Relaxed structures from a DFT study of interstitial H in a stack of monoclinic HfO2(010) between TiN(001) electrodes

They can include metastable forms and reference structures, such as a clean host or a free molecule. Learned potentials proposed many of the starting structures, and made any amorphous part.

A periodic cell (HHf56N60O112Ti60), relaxed in r2SCAN:
289
Lattice="10.59 0 0 3.6134 10.0883 0 0.1023 0.1834 29.9502" pbc="T T T"
Ti 3.295 1.364 0.036
Ti 8.029 4.884 0.035
N 5.959 5.285 0.017
Ti 3.891 5.782 0.008
N 12.419 6.138 0.022
Ti 10.399 6.565 0.002
Ti 6.277 7.393 0.026
Ti 8.65 9.081 0.022
N 6.576 9.459 0.017
N 9.414 0.229 0.064
Ti 7.373 0.641 0.063
N 5.31 1.071 0.067
Ti 9.7 2.34 0.077
Ti 5.708 3.157 0.064
Ti 1.478 4.101 0.07
N 10.71 8.65 0.063
Ti 4.478 9.823 0.071
Ti 12.694 8.234 0.16
N 7.378 0.663 2.142
N 3.267 1.49 2.091
Ti 1.211 1.91 2.094
N 9.746 2.353 2.119
Ti 7.695 2.777 2.122
N 5.639 3.182 2.114
Ti 3.582 3.612 2.068
N 1.524 4.017 2.114
Ti 10.067 4.464 2.111
N 8.006 4.871 2.106
Ti 5.953 5.29 2.111
N 3.896 5.7 2.1
Ti 12.421 6.107 2.139
N 10.371 6.55 2.128
Ti 8.315 6.966 2.111
N 6.27 7.373 2.104
Ti 4.223 7.784 2.081
N 12.737 8.226 2.129
N 8.623 9.061 2.132
Ti 6.583 9.468 2.126
N 4.512 9.897 2.117
Ti 9.429 0.261 2.154
Ti 5.316 1.068 2.156
Ti 10.659 8.642 2.168
N 9.433 0.242 4.237
N 5.322 1.083 4.241
Ti 3.265 1.506 4.212
N 1.213 1.919 4.201
Ti 9.747 2.348 4.219
N 7.69 2.769 4.234
Ti 5.632 3.196 4.206
N 3.581 3.598 4.217
Ti 1.525 4.027 4.214
N 10.059 4.448 4.245
Ti 8.006 4.87 4.243
N 5.949 5.279 4.231
Ti 3.898 5.692 4.24
N 12.429 6.123 4.249
N 8.317 6.964 4.249
Ti 6.26 7.371 4.243
N 4.206 7.797 4.209
Ti 12.736 8.225 4.25
N 6.57 9.481 4.237
Ti 4.511 9.897 4.215
Ti 7.383 0.667 4.261
Ti 10.367 6.548 4.274
N 10.681 8.652 4.27
Ti 8.632 9.051 4.258
Ti 9.447 0.25 6.331
Ti 5.324 1.102 6.326
N 3.267 1.499 6.321
Ti 1.224 1.934 6.288
N 9.746 2.345 6.324
Ti 7.673 2.778 6.34
Ti 3.577 3.585 6.343
N 1.528 4.021 6.336
N 3.89 5.692 6.341
N 6.258 7.371 6.335
Ti 4.209 7.789 6.326
N 12.743 8.232 6.338
N 4.516 9.903 6.314
N 7.384 0.673 6.366
N 5.626 3.186 6.383
Ti 10.059 4.445 6.398
N 7.995 4.861 6.356
Ti 5.939 5.266 6.355
Ti 12.425 6.121 6.375
N 10.375 6.547 6.357
Ti 8.324 6.957 6.402
Ti 10.672 8.653 6.399
N 8.628 9.077 6.351
Ti 6.574 9.479 6.361
Ti 7.392 0.793 8.419
Ti 3.251 1.516 8.388
N 1.222 1.925 8.363
Ti 9.793 2.285 8.377
Ti 1.548 3.973 8.388
Ti 7.924 4.762 8.408
Ti 3.898 5.68 8.4
Ti 10.423 6.532 8.385
Ti 6.181 7.348 8.381
N 4.207 7.797 8.411
Ti 12.826 8.283 8.376
Ti 8.615 9.18 8.372
Ti 4.51 9.925 8.368
N 9.462 0.251 8.497
N 5.326 1.092 8.457
N 7.674 2.774 8.457
N 3.542 3.575 8.488
N 8.343 6.962 8.545
N 6.571 9.457 8.537
Ti 5.577 3.139 8.584
N 10.049 4.438 8.579
N 5.931 5.265 8.579
N 12.438 6.158 8.564
N 10.669 8.683 8.561
O 3.198 1.345 10.445
O 9.928 2.267 10.482
O 3.83 5.565 10.513
O 6.377 7.317 10.512
O 4.513 9.887 10.461
O 7.702 0.647 10.554
O 5.262 3.339 10.636
O 12.089 4.241 10.607
O 7.973 4.926 10.6
O 12.65 8.35 10.572
Hf 9.999 4.172 10.741
O 10.444 6.573 10.703
Hf 8.339 6.911 10.659
O 8.583 8.989 10.746
Hf 10.648 8.953 10.696
Hf 6.427 9.503 10.728
Hf 12.622 6.305 10.845
Hf 9.699 0.348 11.121
Hf 5.732 5.236 11.222
Hf 3.239 3.099 11.302
O 5.194 6.657 12.578
O 1.714 2.644 12.685
O 9.723 4.211 12.805
O 4.121 4.254 12.841
O 11.006 9.021 12.816
O 3.328 9.119 12.844
O 6.285 9.332 12.823
O 9.319 1.397 12.909
O 4.247 1.716 12.85
O 6.762 4.32 12.899
O 12.579 6.172 12.862
O 8.527 6.806 12.871
Hf 4.797 8.074 13.739
Hf 10.754 2.712 13.804
Hf 5.461 3.038 13.85
Hf 9.898 7.827 13.977
Hf 8.27 5.027 14.107
Hf 3.751 0.325 14.195
Hf 2.929 5.197 14.28
Hf 12.672 9.958 14.251
O 5.568 1.209 14.895
O 10.75 1.041 14.964
O 9.978 6.136 14.966
O 4.515 6.281 15.03
O 8.565 8.869 15.109
O 1.542 3.807 15.199
O 5.953 8.881 15.345
O 4.242 3.733 15.399
O 9.47 3.704 15.373
O 6.856 3.781 15.358
O 11.224 8.739 15.398
O 3.299 8.731 15.455
O 7.315 6.277 15.606
O 8.173 1.131 15.715
O 2.824 1.244 15.665
O 12.583 6.209 15.809
Hf 6.452 0.153 16.378
Hf 10.938 5.079 16.403
Hf 5.61 5.206 16.379
Hf 4.693 10.186 16.455
Hf 7.241 8.019 16.704
Hf 8.183 2.873 16.824
Hf 2.904 2.916 16.852
Hf 12.615 7.908 16.904
O 6.451 1.821 17.524
O 1.15 1.868 17.49
H 8.819 6.252 17.512
O 5.671 6.912 17.535
O 10.857 6.841 17.557
O 8.746 9.221 17.767
O 1.689 4.273 17.947
O 4.333 4.298 17.887
O 9.605 4.286 17.891
O 3.462 9.328 17.936
O 6.971 4.267 17.991
O 11.398 9.322 18.015
O 6.117 9.357 17.951
O 8.302 6.738 18.173
O 3.815 1.834 18.301
O 9.084 1.842 18.353
O 2.966 6.875 18.37
Hf 5.547 2.902 19.005
Hf 10.837 2.888 19.008
Hf 4.69 7.932 19.035
Hf 10.023 7.96 19.037
Hf 7.396 10.195 19.429
Hf 8.237 5.004 19.529
Hf 2.969 5.141 19.46
Hf 12.692 10.206 19.463
O 5.539 1.139 20.098
O 10.834 1.156 20.077
O 4.688 6.192 20.113
O 9.939 6.193 20.122
O 6.834 3.709 20.505
O 1.537 3.766 20.451
O 5.966 8.818 20.451
O 8.606 8.775 20.487
O 11.259 8.796 20.509
O 9.475 3.702 20.572
O 4.196 3.751 20.571
O 3.323 8.812 20.568
O 7.291 6.207 20.83
O 2.897 1.153 20.902
O 12.645 6.213 20.934
O 8.185 1.144 20.985
Hf 1.133 0.152 21.603
Hf 5.615 5.136 21.619
Hf 10.913 5.15 21.588
Hf 10.052 10.22 21.631
Hf 7.322 7.909 21.992
Hf 2.91 2.852 22.056
Hf 12.65 7.942 22.051
Hf 8.244 2.83 22.163
O 1.167 1.874 22.676
O 10.952 6.835 22.75
O 5.602 6.88 22.701
O 6.48 1.789 22.839
O 9.621 4.339 23.023
O 6.953 4.25 23.107
O 1.762 4.268 23.095
O 4.327 4.287 23.109
O 6.14 9.334 23.061
O 8.738 9.332 23.058
O 11.423 9.308 23.125
O 3.466 9.398 23.064
O 8.271 6.844 23.402
O 3.752 1.828 23.593
O 9.293 1.821 23.565
O 2.972 6.958 23.582
Hf 10.901 3.062 24.236
Hf 9.949 7.901 24.174
Hf 4.724 8.106 24.19
Hf 5.466 2.908 24.296
Hf 3.014 5.215 24.571
Hf 8.176 5.158 24.616
Hf 7.347 10.073 24.636
Hf 12.633 10.099 24.682
O 5.208 1.245 25.525
O 11.863 4.795 25.462
O 4.727 6.536 25.525
O 0.918 1.832 25.635
O 9.383 3.782 25.623
O 6.804 3.909 25.61
O 9.624 6.355 25.575
O 8.563 8.716 25.577
O 11.157 8.874 25.573
O 5.877 9.074 25.606
O 4.135 3.932 25.711
O 3.309 8.849 25.7
O 7.991 1.343 25.778
Hf 10.008 10.146 26.634
Hf 6.041 5.428 26.932
Hf 10.524 4.854 27.071
Hf 7.913 2.854 27.245
Hf 8.497 7.271 27.25
Hf 4.54 8.1 27.284
Hf 1.169 1.816 27.639
O 8.135 5.062 27.725
O 6.431 7.358 27.749
O 3.191 1.802 27.79
Hf 3.722 3.727 27.793
O 4.122 5.903 27.842
O 9.881 2.796 27.88
O 5.839 3.507 27.885
O 1.647 4.03 27.877
O 10.387 6.652 27.924
O 4.503 9.981 27.931
O 8.902 9.156 27.976
O 7.331 1.069 28.061
N 4.279 7.982 29.724
N 1.289 2.056 29.886
N 7.809 2.968 29.887
N 3.689 3.777 29.894
N 10.166 4.646 29.934
N 8.418 7.149 29.865

A periodic cell (HHf56N60O112Ti60), relaxed in r2SCAN:
289
Lattice="10.59 0 0 3.6134 10.0883 0 0.1023 0.1834 29.9502" pbc="T T T"
Ti 3.297 1.365 0.033
Ti 8.031 4.884 0.032
N 5.961 5.285 0.017
Ti 3.893 5.784 0.004
N 12.422 6.138 0.022
Ti 10.402 6.565 -0.001
Ti 6.279 7.394 0.024
Ti 8.653 9.081 0.021
N 6.579 9.459 0.017
N 9.417 0.229 0.064
Ti 7.376 0.641 0.059
N 5.313 1.071 0.066
Ti 9.702 2.341 0.075
Ti 5.71 3.156 0.061
Ti 1.48 4.099 0.068
N 10.713 8.649 0.064
Ti 4.481 9.823 0.069
Ti 12.698 8.233 0.161
N 7.382 0.662 2.14
N 3.27 1.489 2.088
Ti 1.214 1.909 2.092
N 9.75 2.352 2.117
Ti 7.699 2.776 2.122
N 5.643 3.181 2.111
Ti 3.586 3.611 2.067
N 1.528 4.016 2.112
Ti 10.071 4.462 2.108
N 8.01 4.87 2.103
Ti 5.957 5.289 2.109
N 3.9 5.699 2.098
Ti 12.425 6.105 2.137
N 10.375 6.548 2.126
Ti 8.319 6.965 2.11
N 6.274 7.372 2.102
Ti 4.227 7.783 2.083
N 12.741 8.225 2.129
N 8.627 9.06 2.131
Ti 6.587 9.468 2.125
N 4.516 9.896 2.115
Ti 9.433 0.26 2.153
Ti 5.32 1.067 2.154
Ti 10.662 8.641 2.167
N 9.438 0.24 4.236
N 5.328 1.081 4.239
Ti 3.271 1.504 4.21
N 1.219 1.916 4.198
Ti 9.752 2.346 4.216
N 7.696 2.766 4.232
Ti 5.638 3.194 4.205
N 3.587 3.595 4.214
Ti 1.531 4.025 4.212
N 10.064 4.445 4.243
Ti 8.011 4.868 4.241
N 5.954 5.277 4.229
Ti 3.904 5.69 4.239
N 12.434 6.121 4.247
N 8.322 6.962 4.247
Ti 6.266 7.369 4.24
N 4.211 7.795 4.208
Ti 12.742 8.222 4.248
N 6.576 9.479 4.235
Ti 4.516 9.895 4.213
Ti 7.389 0.664 4.26
Ti 10.372 6.545 4.272
N 10.686 8.649 4.269
Ti 8.638 9.049 4.256
Ti 9.454 0.246 6.33
Ti 5.331 1.098 6.324
N 3.274 1.495 6.318
Ti 1.231 1.929 6.285
N 9.753 2.34 6.319
Ti 7.681 2.774 6.338
Ti 3.585 3.582 6.339
N 1.536 4.017 6.331
N 3.898 5.69 6.339
N 6.265 7.368 6.332
Ti 4.216 7.787 6.322
N 12.75 8.228 6.336
N 8.635 9.074 6.349
N 4.523 9.9 6.313
N 7.391 0.668 6.365
N 5.634 3.182 6.381
Ti 10.067 4.441 6.397
N 8.002 4.857 6.352
Ti 5.947 5.263 6.354
Ti 12.432 6.118 6.373
N 10.383 6.544 6.353
Ti 8.331 6.954 6.4
Ti 10.678 8.649 6.398
Ti 6.581 9.476 6.358
Ti 7.399 0.786 8.419
Ti 3.259 1.512 8.386
N 1.232 1.92 8.36
Ti 9.803 2.271 8.37
Ti 1.566 3.966 8.382
Ti 7.928 4.755 8.403
Ti 3.909 5.681 8.398
Ti 10.436 6.532 8.382
Ti 6.186 7.348 8.377
N 4.215 7.795 8.406
Ti 12.834 8.279 8.375
Ti 8.623 9.178 8.369
Ti 4.521 9.919 8.366
N 9.47 0.243 8.497
N 5.333 1.088 8.457
N 7.683 2.767 8.456
N 3.553 3.574 8.479
N 8.352 6.956 8.539
N 6.58 9.453 8.538
Ti 5.582 3.133 8.579
N 10.061 4.43 8.563
N 5.941 5.261 8.579
N 12.448 6.152 8.565
N 10.675 8.677 8.562
O 3.208 1.335 10.447
O 9.941 2.254 10.475
O 3.856 5.601 10.519
O 6.384 7.315 10.502
O 4.525 9.878 10.463
O 7.711 0.637 10.558
O 5.254 3.334 10.63
O 12.115 4.227 10.606
O 7.987 4.918 10.598
Hf 8.347 6.905 10.636
O 12.657 8.342 10.573
Hf 10.023 4.164 10.694
O 10.452 6.56 10.707
Hf 10.656 8.943 10.701
Hf 6.437 9.493 10.734
Hf 12.634 6.298 10.845
O 8.591 8.98 10.755
Hf 9.71 0.337 11.118
Hf 5.745 5.226 11.214
Hf 3.252 3.075 11.323
O 5.308 6.635 12.618
O 1.733 2.641 12.706
O 9.752 4.171 12.773
O 10.997 8.992 12.818
O 3.345 9.087 12.848
O 6.299 9.328 12.835
O 9.339 1.374 12.908
O 4.238 1.703 12.873
O 6.791 4.232 12.858
O 4.14 4.253 12.851
O 12.609 6.154 12.861
O 8.52 6.775 12.885
Hf 10.774 2.684 13.822
Hf 4.828 8.055 13.756
Hf 5.458 3.027 13.867
Hf 8.327 4.953 13.974
Hf 9.89 7.825 14.004
Hf 3.758 0.298 14.226
Hf 12.689 9.932 14.248
Hf 2.924 5.174 14.293
O 5.575 1.194 14.894
O 10.004 6.104 14.925
O 10.768 1.01 14.959
O 4.554 6.248 15.027
O 1.523 3.8 15.212
O 8.579 8.85 15.179
O 9.451 3.69 15.337
O 6.831 3.825 15.35
O 4.214 3.707 15.42
O 11.239 8.733 15.392
O 5.983 8.837 15.371
O 3.315 8.71 15.459
O 8.182 1.135 15.702
O 2.822 1.221 15.685
O 7.451 6.225 15.734
O 12.609 6.195 15.823
Hf 6.475 0.161 16.388
Hf 10.923 5.098 16.419
Hf 5.535 5.163 16.438
H 8.055 5.878 16.416
Hf 4.697 10.156 16.459
Hf 8.176 2.876 16.816
Hf 2.867 2.895 16.873
Hf 12.621 7.904 16.916
Hf 7.29 8.086 16.876
O 1.125 1.853 17.491
O 6.442 1.853 17.512
O 5.641 6.928 17.518
O 10.874 6.851 17.541
O 8.742 9.341 17.806
O 4.307 4.304 17.899
O 9.587 4.276 17.858
O 3.456 9.32 17.94
O 1.666 4.268 17.961
O 6.955 4.313 17.951
O 11.387 9.327 17.997
O 6.112 9.381 17.991
O 9.063 1.838 18.344
O 3.795 1.857 18.332
O 8.245 6.878 18.258
O 2.955 6.871 18.388
Hf 5.549 2.916 19.023
Hf 10.801 2.894 19.015
Hf 9.965 7.936 18.996
Hf 4.679 7.926 19.054
Hf 8.232 5.137 19.449
Hf 3.783 0.14 19.474
Hf 2.947 5.138 19.48
Hf 12.668 10.2 19.463
O 5.532 1.175 20.114
O 10.81 1.163 20.084
O 4.684 6.189 20.113
O 9.956 6.213 20.107
O 1.519 3.765 20.46
O 6.828 3.756 20.471
O 9.455 3.751 20.541
O 5.953 8.83 20.469
O 8.604 8.821 20.531
O 11.243 8.804 20.497
O 4.184 3.758 20.579
O 3.31 8.812 20.569
O 2.881 1.17 20.928
O 7.295 6.222 20.873
O 12.64 6.21 20.95
O 8.168 1.158 20.972
Hf 1.114 0.164 21.607
Hf 5.617 5.147 21.623
Hf 10.891 5.153 21.584
Hf 10.046 10.216 21.631
Hf 7.31 7.928 22.007
Hf 12.626 7.949 22.044
Hf 2.897 2.87 22.072
Hf 8.23 2.861 22.125
O 1.152 1.885 22.684
O 10.924 6.848 22.74
O 5.58 6.895 22.706
O 6.464 1.809 22.824
O 9.607 4.351 23.018
O 1.745 4.281 23.1
O 4.317 4.297 23.114
O 6.945 4.262 23.102
O 11.407 9.32 23.123
O 3.446 9.41 23.06
O 6.122 9.353 23.075
O 8.727 9.35 23.084
O 8.251 6.864 23.426
O 9.27 1.841 23.547
O 3.735 1.842 23.611
O 2.948 6.973 23.59
Hf 10.881 3.066 24.229
Hf 9.936 7.91 24.179
Hf 4.706 8.119 24.186
Hf 5.463 2.911 24.29
Hf 3.005 5.227 24.571
Hf 8.168 5.164 24.614
Hf 7.338 10.082 24.646
Hf 12.622 10.117 24.672
O 5.203 1.253 25.528
O 11.858 4.802 25.467
O 4.715 6.552 25.528
O 0.9 1.835 25.633
O 9.374 3.788 25.625
O 6.797 3.916 25.607
O 9.618 6.359 25.578
O 8.555 8.723 25.592
O 11.15 8.886 25.571
O 5.866 9.071 25.616
O 4.134 3.951 25.717
O 3.299 8.869 25.697
O 7.978 1.356 25.77
Hf 10.003 10.153 26.635
Hf 6.034 5.43 26.929
Hf 10.522 4.858 27.069
Hf 7.911 2.86 27.239
Hf 8.494 7.273 27.251
Hf 4.544 8.111 27.265
Hf 1.165 1.819 27.633
O 8.132 5.064 27.727
O 3.188 1.804 27.785
Hf 3.72 3.73 27.788
O 4.12 5.908 27.846
O 6.429 7.36 27.751
O 9.879 2.797 27.879
O 5.838 3.507 27.885
O 1.645 4.03 27.878
O 10.387 6.654 27.926
O 4.502 9.984 27.933
O 8.904 9.158 27.983
O 7.338 1.071 28.059
N 4.281 7.983 29.733
N 1.29 2.056 29.885
N 7.811 2.968 29.888
N 3.691 3.777 29.891
N 10.168 4.647 29.933
N 8.42 7.149 29.865

A periodic cell (HHf56N60O112Ti60), relaxed in r2SCAN:
289
Lattice="10.59 0 0 3.6134 10.0883 0 0.1023 0.1834 29.9502" pbc="T T T"
Ti 7.372 0.647 0.047
Ti 3.288 1.372 0.023
N 10.059 4.463 0.001
Ti 8.022 4.883 0.023
N 5.954 5.29 0.023
N 12.415 6.142 0.027
Ti 6.278 7.392 0.024
Ti 8.646 9.084 0.005
N 6.574 9.464 0.019
N 9.409 0.229 0.068
N 5.304 1.073 0.067
Ti 9.696 2.348 0.072
Ti 5.7 3.162 0.055
Ti 1.476 4.098 0.065
N 10.706 8.65 0.072
Ti 4.472 9.824 0.068
Ti 12.692 8.235 0.169
N 7.371 0.664 2.14
N 3.26 1.492 2.085
Ti 1.205 1.911 2.095
N 9.74 2.354 2.119
Ti 7.69 2.776 2.128
N 5.633 3.182 2.107
Ti 3.576 3.614 2.071
N 1.518 4.017 2.112
Ti 10.06 4.463 2.116
N 8 4.87 2.105
Ti 5.947 5.29 2.111
N 3.89 5.702 2.096
Ti 12.415 6.106 2.144
N 10.365 6.549 2.128
Ti 8.31 6.966 2.118
N 6.264 7.374 2.103
Ti 4.218 7.785 2.1
N 12.73 8.226 2.136
N 8.617 9.062 2.13
Ti 6.578 9.469 2.128
N 4.506 9.897 2.117
Ti 9.421 0.263 2.156
Ti 5.311 1.067 2.155
Ti 10.65 8.643 2.171
N 9.424 0.24 4.238
N 5.314 1.08 4.242
Ti 3.258 1.502 4.214
N 1.206 1.916 4.2
Ti 9.738 2.345 4.223
N 7.682 2.765 4.237
Ti 5.625 3.192 4.197
N 3.574 3.595 4.212
Ti 1.517 4.024 4.215
N 10.051 4.445 4.247
Ti 7.998 4.864 4.248
N 5.942 5.276 4.229
Ti 3.891 5.691 4.241
N 12.421 6.12 4.248
N 8.31 6.961 4.25
Ti 6.254 7.369 4.242
N 4.198 7.795 4.214
N 6.563 9.478 4.235
Ti 4.505 9.894 4.216
Ti 7.374 0.666 4.266
Ti 10.359 6.543 4.281
Ti 12.727 8.223 4.251
N 10.672 8.649 4.27
Ti 8.623 9.05 4.264
Ti 9.437 0.244 6.329
Ti 5.313 1.103 6.327
N 3.258 1.492 6.323
Ti 1.216 1.927 6.289
N 9.735 2.338 6.328
Ti 7.659 2.771 6.342
Ti 3.574 3.579 6.333
N 1.52 4.016 6.339
Ti 5.932 5.253 6.349
N 3.882 5.688 6.341
N 6.251 7.364 6.339
Ti 4.2 7.786 6.323
N 12.732 8.226 6.344
N 4.507 9.897 6.316
N 7.373 0.666 6.377
N 5.618 3.178 6.381
Ti 10.049 4.434 6.392
N 7.987 4.855 6.361
Ti 12.416 6.114 6.366
N 10.365 6.54 6.365
Ti 8.313 6.949 6.391
Ti 10.661 8.648 6.394
N 8.618 9.07 6.361
Ti 6.566 9.473 6.354
Ti 7.377 0.768 8.437
Ti 3.24 1.509 8.394
N 1.213 1.916 8.361
Ti 9.786 2.265 8.382
Ti 1.541 3.971 8.393
Ti 7.919 4.768 8.416
Ti 3.893 5.682 8.404
Ti 10.394 6.538 8.39
Ti 6.195 7.339 8.387
N 4.196 7.792 8.399
Ti 12.794 8.277 8.386
Ti 8.611 9.143 8.382
Ti 4.494 9.91 8.371
N 9.448 0.238 8.478
N 5.317 1.083 8.456
N 7.659 2.763 8.458
N 3.536 3.572 8.457
N 5.923 5.255 8.545
N 12.423 6.149 8.546
N 6.559 9.449 8.526
Ti 5.563 3.142 8.643
N 10.042 4.422 8.571
N 8.336 6.949 8.553
N 10.655 8.67 8.572
O 3.179 1.327 10.434
O 4.494 9.869 10.445
O 9.922 2.232 10.466
O 3.835 5.63 10.485
O 6.38 7.303 10.496
O 7.703 0.613 10.579
O 5.23 3.347 10.595
O 12.09 4.218 10.603
O 7.978 4.921 10.576
O 12.621 8.336 10.579
O 10.422 6.555 10.667
O 8.562 8.967 10.68
Hf 9.996 4.134 10.762
Hf 8.329 6.888 10.792
Hf 10.626 8.934 10.807
Hf 6.403 9.488 10.755
Hf 12.609 6.289 10.873
Hf 9.698 0.322 11.18
Hf 5.689 5.249 11.287
Hf 3.229 3.05 11.379
O 5.281 6.688 12.613
O 1.731 2.648 12.75
O 4.263 1.752 12.813
O 9.697 4.122 12.764
O 4.144 4.301 12.809
O 12.622 6.139 12.834
O 10.848 8.905 12.84
O 6.239 9.387 12.796
O 9.333 1.379 12.928
O 6.773 4.274 12.861
O 8.501 6.802 12.876
O 3.305 9.099 12.865
Hf 4.798 8.077 13.807
Hf 10.75 2.719 13.879
Hf 5.455 3.062 13.878
Hf 8.26 4.976 14.106
Hf 3.681 0.39 14.192
Hf 9.816 7.795 14.205
Hf 2.899 5.191 14.321
Hf 12.705 9.977 14.327
O 10.12 5.933 14.733
O 5.52 1.303 14.929
O 10.749 1.036 15.001
O 4.487 6.29 15.017
O 8.478 9.063 15.02
O 1.51 3.817 15.249
O 6.845 3.782 15.345
O 5.972 8.888 15.336
O 9.439 3.67 15.374
O 4.205 3.764 15.387
O 11.251 8.778 15.404
O 7.316 6.251 15.5
O 3.329 8.731 15.479
O 8.154 1.164 15.706
O 2.787 1.291 15.678
O 12.565 6.244 15.792
H 9.276 7.481 16.234
Hf 6.428 0.198 16.374
Hf 10.894 5.139 16.427
Hf 5.616 5.231 16.375
Hf 4.759 10.16 16.493
Hf 7.459 7.924 16.71
Hf 2.886 2.936 16.884
Hf 8.179 2.892 16.854
Hf 12.639 7.917 16.945
O 1.164 1.859 17.531
O 6.458 1.852 17.537
O 5.71 6.909 17.49
O 10.997 6.793 17.666
O 8.771 9.375 17.809
O 4.333 4.316 17.881
O 9.606 4.28 17.892
O 1.682 4.288 17.96
O 6.968 4.312 17.957
O 3.489 9.329 17.957
O 11.409 9.328 17.994
O 6.153 9.354 17.953
O 9.09 1.834 18.346
O 3.814 1.868 18.322
O 3.045 6.87 18.349
O 8.233 6.911 18.369
Hf 5.554 2.935 19.006
Hf 10.823 2.903 19.012
Hf 4.764 7.924 18.994
Hf 9.968 7.94 18.972
Hf 8.247 5.157 19.44
Hf 7.417 10.198 19.403
Hf 2.981 5.155 19.452
Hf 12.691 10.196 19.454
O 5.54 1.188 20.111
O 10.811 1.177 20.1
O 4.728 6.194 20.1
O 9.963 6.227 20.142
O 1.54 3.771 20.462
O 6.841 3.756 20.481
O 5.984 8.82 20.461
O 8.626 8.835 20.544
O 11.26 8.806 20.5
O 4.194 3.771 20.574
O 9.473 3.755 20.561
O 3.339 8.811 20.563
O 2.89 1.161 20.898
O 7.319 6.205 20.918
O 12.658 6.219 20.934
O 8.176 1.159 20.97
Hf 6.433 0.137 21.596
Hf 1.135 0.156 21.57
Hf 5.629 5.151 21.604
Hf 10.906 5.16 21.566
Hf 2.909 2.854 22.033
Hf 7.332 7.933 21.986
Hf 12.641 7.957 22.012
Hf 8.237 2.869 22.096
O 1.171 1.872 22.684
O 5.592 6.897 22.707
O 6.474 1.807 22.825
O 10.952 6.84 22.756
O 9.623 4.358 23.035
O 1.764 4.266 23.098
O 4.335 4.29 23.111
O 6.957 4.255 23.108
O 11.418 9.317 23.122
O 3.459 9.415 23.053
O 6.138 9.352 23.072
O 8.746 9.356 23.093
O 8.264 6.876 23.439
O 9.283 1.843 23.544
O 3.752 1.841 23.603
O 2.97 6.974 23.58
Hf 4.72 8.118 24.144
Hf 10.895 3.051 24.194
Hf 9.957 7.915 24.16
Hf 5.48 2.905 24.26
Hf 3.012 5.222 24.533
Hf 8.186 5.159 24.585
Hf 7.357 10.082 24.622
Hf 12.624 10.117 24.64
O 5.206 1.258 25.532
O 11.876 4.814 25.465
O 4.744 6.573 25.528
O 0.92 1.852 25.638
O 9.379 3.783 25.63
O 6.805 3.927 25.605
O 9.63 6.355 25.583
O 8.568 8.725 25.599
O 11.159 8.888 25.573
O 5.871 9.07 25.616
O 4.148 3.978 25.726
O 3.304 8.875 25.686
O 7.974 1.357 25.762
Hf 10.007 10.153 26.623
Hf 6.031 5.434 26.909
Hf 10.534 4.868 27.03
Hf 7.916 2.866 27.206
Hf 8.494 7.27 27.225
Hf 4.575 8.14 27.189
Hf 1.159 1.826 27.619
O 8.125 5.065 27.738
O 3.184 1.815 27.807
Hf 3.718 3.744 27.763
O 6.438 7.361 27.756
O 9.876 2.796 27.888
O 5.835 3.512 27.892
O 1.641 4.031 27.886
O 4.119 5.926 27.854
O 10.382 6.649 27.936
O 4.496 9.987 27.941
O 8.91 9.156 27.99
O 7.338 1.081 28.06
N 4.278 7.988 29.779
N 1.283 2.059 29.896
N 7.803 2.969 29.908
N 3.686 3.786 29.889
Ti 3.99 5.978 29.944
Ti 10.492 6.745 29.941
N 8.415 7.15 29.884
